Relaxed structures from a DFT study of the etch step (*CH2)SiF2(CH3) + H2O(g) → *CH3 + SiF2(CH3)(OH)(g) (H2O breaking the last Si-C back bond) on α-cristobalite SiO2(101) with 4.9 single silanols per nm²

They can include metastable forms, forms that only their symmetry keeps from distorting, and reference structures, such as a clean host or a free molecule. Many lattices were held, and may come from another functional. Learned potentials proposed many of the starting structures, and made any amorphous part.

A slab (2 C, 2 F, 22 H, 64 O and 33 Si atoms), relaxed in r2SCAN+rVV10 with the first 40 atoms held:
123
Lattice="12.8567 0 0 -2.0524 12.6918 0 0 0 25" pbc="T T F"
H 7.08 2.814 6
H 3.353 5.987 6
H -0.375 9.16 6
H 8.755 12.333 6
H 1.73 0.184 6.474
H 10.859 3.357 6.474
H 7.132 6.53 6.474
H 3.405 9.703 6.474
O 5.86 1.102 7.332
O 2.133 4.275 7.332
O 11.262 7.448 7.332
O 7.535 10.621 7.332
Si 6.589 2.542 7.355
Si 2.862 5.715 7.355
Si -0.866 8.888 7.355
Si 8.264 12.061 7.355
Si 2.254 0.295 7.843
O 9.267 0.518 7.774
Si 11.383 3.467 7.843
O 5.539 3.691 7.774
Si 7.656 6.64 7.843
O 1.812 6.864 7.774
Si 3.929 9.813 7.843
O 10.941 10.037 7.774
O 0 2.816 7.898
O 9.129 5.989 7.898
O 5.402 9.162 7.898
O 1.675 12.335 7.898
Si 5.232 0.017 8.345
O 2.383 1.84 8.29
Si 1.505 3.19 8.345
O 11.512 5.013 8.29
Si 10.634 6.363 8.345
O 7.785 8.186 8.29
Si 6.907 9.536 8.345
O 4.058 11.358 8.29
O 7.806 2.577 8.414
O 4.078 5.75 8.414
O 0.351 8.923 8.414
O 9.481 12.096 8.414
Si 9.106 1.723 8.841
Si 10.774 11.237 8.848
O 10.41 2.675 8.866
Si 5.381 4.892 8.851
O 6.68 5.851 8.864
Si 1.65 8.065 8.858
O 2.954 9.022 8.866
O -0.771 12.185 8.87
O 1.547 3.82 9.827
O 10.683 7.016 9.818
O 6.925 10.173 9.829
O 5.241 0.616 9.851
O 8.895 1.145 10.329
O 5.221 4.295 10.343
O 10.515 10.653 10.331
O 1.462 7.505 10.364
O 9.253 5.318 11.202
Si 4.625 0.389 11.326
O 0.162 2.128 11.276
Si 0.921 3.555 11.288
Si 10.027 6.739 11.258
O 5.49 8.512 11.261
Si 6.285 9.92 11.285
O 1.786 11.664 11.358
O -0.124 4.746 11.617
O 8.991 7.926 11.607
O 3.628 1.6 11.699
O 5.286 11.13 11.662
Si 9.468 1.35 11.825
Si 11.054 10.817 11.845
Si 5.732 4.518 11.865
Si 1.952 7.676 11.901
O 10.925 0.686 11.97
O -0.338 10.146 11.95
O 7.206 3.9 12.112
O 3.43 7.064 12.105
O 9.612 2.911 12.218
O 5.841 6.089 12.214
Si 8.756 4.274 12.344
O 2.048 9.235 12.334
O -1.632 12.365 12.268
O 5.804 0.389 12.444
Si 12.45 1.066 12.367
O 2.098 3.617 12.392
O 11.183 6.747 12.388
Si 4.974 7.442 12.372
O 7.46 9.923 12.399
Si 1.152 10.577 12.378
O 8.429 0.611 12.816
Si 3.411 2.77 12.811
O 4.706 3.745 12.84
Si -0.359 5.874 12.754
O 0.915 6.866 12.846
Si 8.768 9.044 12.756
O 10.044 10.037 12.845
Si 5.124 12.275 12.801
O -0.273 1.714 13.839
O 8.986 4.953 13.811
O 5.148 8.065 13.861
O 1.043 11.194 13.885
H 9.902 4.926 14.133
O -0.732 5.16 14.171
H 6.053 8.143 14.192
O 8.432 8.323 14.177
O 3.101 2.183 14.279
H 8.748 7.419 14.296
H 1.805 11.589 14.327
H -0.307 4.315 14.368
H 0.232 1.161 14.486
H 6.648 2.302 14.527
H 4.382 10.702 14.543
C 4.996 11.612 14.515
H 3.707 1.581 14.722
H 6.004 11.32 14.836
H -0.34 12.191 14.778
O -0.951 12.666 15.369
F 4.754 0.133 15.453
C 6.917 1.901 15.51
H 8.002 1.982 15.612
Si 6.366 0.161 15.686
H -1.474 11.975 15.785
H 6.454 2.531 16.274
F 4.491 12.367 17.187

A slab (1 C, 18 H, 63 O and 32 Si atoms), relaxed in r2SCAN+rVV10 with the first 40 atoms held:
114
Lattice="12.8567 0 0 -2.0524 12.6918 0 0 0 25" pbc="T T F"
H 7.08 2.814 6
H 3.353 5.987 6
H -0.375 9.16 6
H 8.755 12.333 6
H 1.73 0.184 6.474
H 10.859 3.357 6.474
H 7.132 6.53 6.474
H 3.405 9.703 6.474
O 5.86 1.102 7.332
O 2.133 4.275 7.332
O 11.262 7.448 7.332
O 7.535 10.621 7.332
Si 6.589 2.542 7.355
Si 2.862 5.715 7.355
Si -0.866 8.888 7.355
Si 8.264 12.061 7.355
Si 2.254 0.295 7.843
O 9.267 0.518 7.774
Si 11.383 3.467 7.843
O 5.539 3.691 7.774
Si 7.656 6.64 7.843
O 1.812 6.864 7.774
Si 3.929 9.813 7.843
O 10.941 10.037 7.774
O 0 2.816 7.898
O 9.129 5.989 7.898
O 5.402 9.162 7.898
O 1.675 12.335 7.898
Si 5.232 0.017 8.345
O 2.383 1.84 8.29
Si 1.505 3.19 8.345
O 11.512 5.013 8.29
Si 10.634 6.363 8.345
O 7.785 8.186 8.29
Si 6.907 9.536 8.345
O 4.058 11.358 8.29
O 7.806 2.577 8.414
O 4.078 5.75 8.414
O 0.351 8.923 8.414
O 9.481 12.096 8.414
Si 10.778 11.24 8.845
Si 9.108 1.72 8.851
O 10.409 2.677 8.863
Si 5.377 4.891 8.853
O 6.679 5.848 8.866
Si 1.648 8.066 8.851
O 2.955 9.018 8.869
O -0.77 12.188 8.868
O 5.27 0.625 9.84
O 1.554 3.845 9.816
O 10.655 7.01 9.823
O 6.916 10.15 9.841
O 8.944 1.135 10.346
O 5.18 4.306 10.347
O 1.415 7.507 10.35
O 10.549 10.665 10.335
O 0.163 2.113 11.196
O 9.214 5.341 11.238
Si 4.658 0.373 11.307
Si 0.902 3.553 11.255
Si 10.007 6.752 11.277
O 5.484 8.511 11.323
Si 6.3 9.914 11.313
O 1.846 11.631 11.32
O 3.605 1.555 11.633
O -0.15 4.723 11.608
O 8.999 7.955 11.647
O 5.297 11.125 11.688
Si 11.094 10.845 11.844
Si 9.464 1.366 11.864
Si 5.688 4.487 11.876
Si 1.935 7.639 11.876
O 3.411 7.01 12.006
O -0.297 10.172 11.972
O 10.935 0.74 12.094
O 7.163 3.868 12.072
O 9.583 2.934 12.224
Si 12.485 1.092 12.343
O 5.796 6.047 12.279
O -1.591 12.401 12.25
O 5.82 0.419 12.428
O 2.067 3.58 12.377
Si 8.697 4.28 12.356
O 11.189 6.74 12.38
Si 4.935 7.405 12.376
O 2.056 9.188 12.354
O 7.478 9.915 12.42
Si 1.216 10.571 12.36
O 8.427 0.606 12.837
Si 3.376 2.706 12.75
O 4.657 3.687 12.836
Si -0.373 5.851 12.751
O 0.915 6.83 12.837
Si 8.817 9.083 12.803
O 10.078 10.095 12.842
Si 5.113 12.279 12.828
O -0.148 1.798 13.799
O 8.829 4.931 13.836
O 1.32 11.299 13.823
O 5.121 7.931 13.903
H 0.764 1.783 14.128
H 4.788 8.801 14.137
O 3.004 2.006 14.178
O -0.715 5.133 14.17
H 9.722 5.062 14.181
H 3.413 1.15 14.35
H -0.435 4.216 14.278
O 8.713 8.443 14.282
H 8.103 7.71 14.41
H 4.013 10.915 14.531
C 4.918 11.531 14.496
H 0.954 10.82 14.572
H 5.791 10.921 14.75
H 4.816 12.3 15.267

A slab (1 C, 18 H, 63 O and 32 Si atoms), relaxed in r2SCAN+rVV10 with the first 40 atoms held:
114
Lattice="12.8567 0 0 -2.0524 12.6918 0 0 0 25" pbc="T T F"
H 7.08 2.814 6
H 3.353 5.987 6
H -0.375 9.16 6
H 8.755 12.333 6
H 1.73 0.184 6.474
H 10.859 3.357 6.474
H 7.132 6.53 6.474
H 3.405 9.703 6.474
O 5.86 1.102 7.332
O 2.133 4.275 7.332
O 11.262 7.448 7.332
O 7.535 10.621 7.332
Si 6.589 2.542 7.355
Si 2.862 5.715 7.355
Si -0.866 8.888 7.355
Si 8.264 12.061 7.355
Si 2.254 0.294 7.843
O 9.266 0.518 7.774
Si 11.383 3.467 7.843
O 5.539 3.691 7.774
Si 7.656 6.64 7.843
O 1.812 6.864 7.774
Si 3.929 9.813 7.843
O 10.942 10.037 7.774
O 0 2.816 7.898
O 9.129 5.989 7.898
O 5.402 9.162 7.898
O 1.675 12.335 7.898
Si 5.232 0.017 8.345
O 2.383 1.84 8.29
Si 1.505 3.19 8.345
O 11.512 5.013 8.29
Si 10.634 6.363 8.345
O 7.785 8.186 8.29
Si 6.907 9.536 8.345
O 4.058 11.358 8.29
O 7.806 2.577 8.414
O 4.078 5.75 8.414
O 0.351 8.923 8.414
O 9.48 12.096 8.414
Si 10.776 11.238 8.849
Si 9.109 1.721 8.851
O 10.409 2.678 8.864
Si 5.379 4.891 8.853
O 6.68 5.849 8.866
Si 1.651 8.066 8.855
O 2.954 9.021 8.869
O -0.772 12.187 8.869
O 5.263 0.627 9.839
O 1.538 3.837 9.822
O 10.672 7.018 9.816
O 6.903 10.169 9.832
O 5.192 4.296 10.344
O 10.53 10.664 10.338
O 8.942 1.151 10.35
O 1.448 7.507 10.36
O 0.127 2.132 11.229
O 9.18 5.36 11.194
Si 9.983 6.764 11.246
Si 4.619 0.403 11.298
Si 0.876 3.569 11.263
O 5.452 8.547 11.302
Si 6.253 9.957 11.294
O 1.757 11.688 11.307
O 3.596 1.62 11.6
O -0.167 4.755 11.6
O 8.971 7.973 11.581
O 5.27 11.183 11.655
Si 9.427 1.395 11.877
Si 5.673 4.525 11.875
Si 1.919 7.684 11.9
Si 11.044 10.841 11.861
O -0.345 10.186 12.007
O 10.892 0.769 12.14
O 7.147 3.919 12.131
O 3.392 7.073 12.123
O 9.56 2.968 12.226
O 5.785 6.096 12.218
Si 8.692 4.322 12.347
O 2.014 9.241 12.336
O -1.659 12.398 12.266
O 5.761 0.429 12.438
Si 12.448 1.106 12.372
O 2.036 3.607 12.392
O 11.137 6.755 12.381
Si 4.935 7.46 12.395
O 7.439 9.961 12.398
Si 1.17 10.616 12.363
Si 3.361 2.745 12.743
Si -0.405 5.884 12.739
Si 8.742 9.075 12.748
O 8.364 0.661 12.836
O 4.627 3.746 12.837
O 0.868 6.878 12.835
O 10.023 10.063 12.846
Si 5.069 12.304 12.829
O -0.16 1.794 13.831
O 8.921 5.028 13.802
O 1.291 11.354 13.818
O 5.101 8.049 13.896
H 0.759 1.781 14.14
H 9.829 4.985 14.139
O 3.012 2.017 14.161
O -0.769 5.165 14.156
H 8.688 7.41 14.245
H 6.003 8.176 14.218
O 8.411 8.331 14.157
H 3.415 1.153 14.31
H -0.401 4.288 14.315
H 4.136 10.778 14.498
C 4.912 11.547 14.49
H 1.09 10.826 14.595
H 5.855 11.077 14.784
H 4.664 12.303 15.24

A slab (1 C, 18 H, 63 O and 32 Si atoms), relaxed in r2SCAN+rVV10 with the first 40 atoms held:
114
Lattice="12.8567 0 0 -2.0524 12.6918 0 0 0 25" pbc="T T F"
H 7.08 2.814 6
H 3.353 5.987 6
H -0.375 9.16 6
H 8.755 12.333 6
H 1.73 0.184 6.474
H 10.859 3.357 6.474
H 7.132 6.53 6.474
H 3.405 9.703 6.474
O 5.86 1.102 7.332
O 2.133 4.275 7.332
O 11.262 7.448 7.332
O 7.535 10.621 7.332
Si 6.589 2.542 7.355
Si 2.862 5.715 7.355
Si -0.866 8.888 7.355
Si 8.264 12.061 7.355
Si 2.254 0.294 7.843
O 9.266 0.518 7.774
Si 11.383 3.467 7.843
O 5.539 3.691 7.774
Si 7.656 6.64 7.843
O 1.812 6.864 7.774
Si 3.929 9.813 7.843
O 10.942 10.037 7.774
O 0 2.816 7.898
O 9.129 5.989 7.898
O 5.402 9.162 7.898
O 1.675 12.335 7.898
Si 5.232 0.017 8.345
O 2.383 1.84 8.29
Si 1.505 3.19 8.345
O 11.512 5.013 8.29
Si 10.634 6.363 8.345
O 7.785 8.186 8.29
Si 6.907 9.536 8.345
O 4.058 11.358 8.29
O 7.806 2.577 8.414
O 4.078 5.75 8.414
O 0.351 8.923 8.414
O 9.48 12.096 8.414
Si 10.776 11.238 8.849
Si 9.109 1.721 8.851
O 10.41 2.678 8.864
Si 5.379 4.891 8.852
O 6.679 5.849 8.865
Si 1.65 8.066 8.855
O 2.954 9.02 8.868
O -0.772 12.187 8.869
O 5.259 0.624 9.842
O 1.539 3.835 9.822
O 10.673 7.019 9.816
O 6.905 10.169 9.832
O 5.194 4.297 10.343
O 10.53 10.666 10.34
O 8.941 1.155 10.352
O 1.445 7.503 10.357
O 0.13 2.128 11.227
O 9.187 5.356 11.193
Si 9.986 6.764 11.246
Si 4.618 0.402 11.302
Si 0.876 3.566 11.262
O 5.446 8.551 11.297
Si 6.252 9.958 11.292
O 1.754 11.688 11.316
O 3.6 1.622 11.608
O -0.169 4.751 11.598
O 8.97 7.969 11.581
O 5.274 11.188 11.65
Si 9.426 1.395 11.879
Si 5.676 4.53 11.873
Si 1.919 7.679 11.897
Si 11.043 10.84 11.863
O -0.346 10.185 12.009
O 10.893 0.769 12.137
O 7.15 3.921 12.129
O 3.392 7.068 12.115
O 9.561 2.967 12.233
O 5.79 6.102 12.21
Si 8.694 4.323 12.348
O 2.013 9.236 12.332
O -1.661 12.397 12.272
O 5.762 0.426 12.441
Si 12.448 1.106 12.373
O 2.035 3.606 12.392
O 11.141 6.757 12.381
Si 4.933 7.461 12.389
O 7.435 9.955 12.399
Si 1.169 10.611 12.368
Si 3.364 2.752 12.746
Si -0.404 5.88 12.738
Si 8.741 9.071 12.748
O 8.364 0.661 12.839
O 4.627 3.757 12.835
O 0.871 6.871 12.835
O 10.02 10.061 12.845
Si 5.071 12.302 12.83
O -0.164 1.8 13.83
O 8.922 5.033 13.801
O 1.292 11.337 13.828
O 5.096 8.047 13.891
H 0.753 1.785 14.144
H 9.829 4.989 14.139
O 3.015 2.034 14.169
O -0.767 5.159 14.154
H 8.682 7.4 14.237
H 5.997 8.173 14.215
O 8.414 8.324 14.157
H 3.439 1.185 14.34
H -0.412 4.274 14.302
H 4.153 10.748 14.48
C 4.919 11.527 14.484
H 1.09 10.801 14.599
H 5.867 11.062 14.77
H 4.663 12.269 15.245

A slab (1 C, 18 H, 63 O and 32 Si atoms), relaxed in r2SCAN+rVV10 with the first 40 atoms held:
114
Lattice="12.8567 0 0 -2.0524 12.6918 0 0 0 25" pbc="T T F"
H 7.08 2.814 6
H 3.353 5.987 6
H -0.375 9.16 6
H 8.755 12.333 6
H 1.73 0.184 6.474
H 10.859 3.357 6.474
H 7.132 6.53 6.474
H 3.405 9.703 6.474
O 5.86 1.102 7.332
O 2.133 4.275 7.332
O 11.262 7.448 7.332
O 7.535 10.621 7.332
Si 6.589 2.542 7.355
Si 2.862 5.715 7.355
Si -0.866 8.888 7.355
Si 8.264 12.061 7.355
Si 2.254 0.295 7.843
O 9.267 0.518 7.774
Si 11.383 3.467 7.843
O 5.539 3.691 7.774
Si 7.656 6.64 7.843
O 1.812 6.864 7.774
Si 3.929 9.813 7.843
O 10.941 10.037 7.774
O 0 2.816 7.898
O 9.129 5.989 7.898
O 5.402 9.162 7.898
O 1.675 12.335 7.898
Si 5.232 0.017 8.345
O 2.383 1.84 8.29
Si 1.505 3.19 8.345
O 11.512 5.013 8.29
Si 10.634 6.363 8.345
O 7.785 8.186 8.29
Si 6.907 9.536 8.345
O 4.058 11.358 8.29
O 7.806 2.577 8.414
O 4.078 5.75 8.414
O 0.351 8.923 8.414
O 9.481 12.096 8.414
Si 9.107 1.721 8.848
Si 5.38 4.892 8.849
Si 10.776 11.239 8.85
O 10.409 2.676 8.864
O 6.68 5.849 8.866
Si 1.65 8.066 8.859
O 2.955 9.02 8.866
O -0.772 12.188 8.868
O 5.262 0.632 9.837
O 1.546 3.819 9.831
O 10.673 7.016 9.817
O 6.906 10.171 9.83
O 8.921 1.146 10.342
O 5.199 4.292 10.341
O 10.524 10.679 10.344
O 1.455 7.508 10.365
O 0.124 2.105 11.222
O 9.21 5.339 11.198
Si 4.622 0.377 11.293
Si 0.885 3.535 11.269
Si 10 6.752 11.252
O 5.468 8.536 11.294
Si 6.261 9.949 11.293
O 1.77 11.66 11.29
O 3.582 1.584 11.611
O -0.149 4.724 11.616
O 8.979 7.95 11.6
O 5.271 11.167 11.659
Si 9.421 1.369 11.865
Si 5.699 4.525 11.864
Si 1.93 7.681 11.908
Si 11.059 10.831 11.863
O -0.33 10.183 11.973
O 10.885 0.724 12.089
O 7.168 3.91 12.121
O 3.406 7.067 12.119
O 9.575 2.939 12.226
O 5.801 6.091 12.215
Si 8.716 4.299 12.346
O -1.648 12.387 12.299
O 5.766 0.419 12.43
Si 12.429 1.08 12.357
O 2.04 3.536 12.408
O 11.162 6.742 12.378
Si 4.948 7.455 12.391
O 2.021 9.232 12.352
O 7.451 9.954 12.391
Si 1.178 10.607 12.378
Si 3.401 2.726 12.737
Si -0.385 5.866 12.744
O 8.367 0.641 12.835
O 4.653 3.74 12.828
O 0.892 6.85 12.836
Si 8.751 9.068 12.752
O 10.037 10.048 12.843
Si 5.067 12.287 12.833
O -0.239 1.794 13.818
O 8.941 4.993 13.807
O 5.124 8.039 13.892
O 1.284 11.233 13.871
H 1.145 12.179 13.989
H 9.852 4.966 14.137
H 0.628 1.682 14.227
O 3.176 1.962 14.172
O -0.755 5.142 14.16
H 6.028 8.171 14.206
O 8.402 8.344 14.167
H -0.439 4.237 14.277
H 8.726 7.444 14.295
H 4.059 10.837 14.525
C 4.897 11.538 14.495
H 5.807 10.994 14.763
H 3.727 2.234 14.91
H 4.729 12.308 15.252

A free molecule (1 C, 2 F, 4 H, 1 O and 1 Si atoms), relaxed in r2SCAN+rVV10:
9
pbc="F F F"
Si -0.605 -0.06 0.092
C 1.095 0.605 0.064
H 1.128 1.603 0.504
H 1.773 -0.041 0.626
H 1.463 0.671 -0.963
F -1.607 0.898 -0.685
F -1.177 -0.118 1.573
O -0.622 -1.537 -0.57
H -1.448 -2.019 -0.641
